Relaxed structures: AlP/AlAs on AlAs0.5P0.5(110)

Each layer is strained to the substrate's lattice, and an alloy is one quasirandom cell.

Bulk AlP, strained in its (110) plane (AlP), relaxed in r2SCAN+rVV10:
{"group": "Imm2", "cell": {"a": 3.823, "b": 3.934, "c": 5.564}, "sites": [["Al", "2a", 0, 0, 0.2519], ["P", "2b", 0, 0.5, 0.4981]]}

Bulk AlAs, strained in its (110) plane (AlAs), relaxed in r2SCAN+rVV10:
{"group": "Imm2", "cell": {"a": 3.934, "b": 4.052, "c": 5.564}, "sites": [["Al", "2a", 0, 0, 0.0024], ["As", "2b", 0, 0.5, 0.2476]]}

A superlattice of the two layers (16 Al, 8 As and 8 P atoms), relaxed in r2SCAN:
32
Lattice="3.9343 0 0 0 5.564 0 0 0 31.499" pbc="T T T"
P 1.967 4.172 0.96
Al 0 5.523 0.978
P 0 1.386 2.873
Al 1.967 2.75 2.863
P 1.967 4.166 4.774
Al 0 5.536 4.782
P 0 1.385 6.693
Al 1.967 2.755 6.688
P 1.967 4.167 8.6
Al 0 5.537 8.604
P 0 1.384 10.518
Al 1.967 2.754 10.511
P 1.967 4.168 12.419
Al 0 5.532 12.429
P 0 1.39 14.332
Al 1.967 2.741 14.314
Al 0 0.042 16.281
As 1.967 4.172 16.301
As 0 1.394 18.322
Al 1.967 2.816 18.333
Al 0 0.031 20.352
As 1.967 4.177 20.36
As 0 1.394 22.38
Al 1.967 2.812 22.385
Al 0 0.03 24.407
As 1.967 4.176 24.411
As 0 1.395 26.431
Al 1.967 2.813 26.439
Al 0 0.034 28.458
As 1.967 4.176 28.469
As 0 1.391 30.49
Al 1.967 2.824 30.51
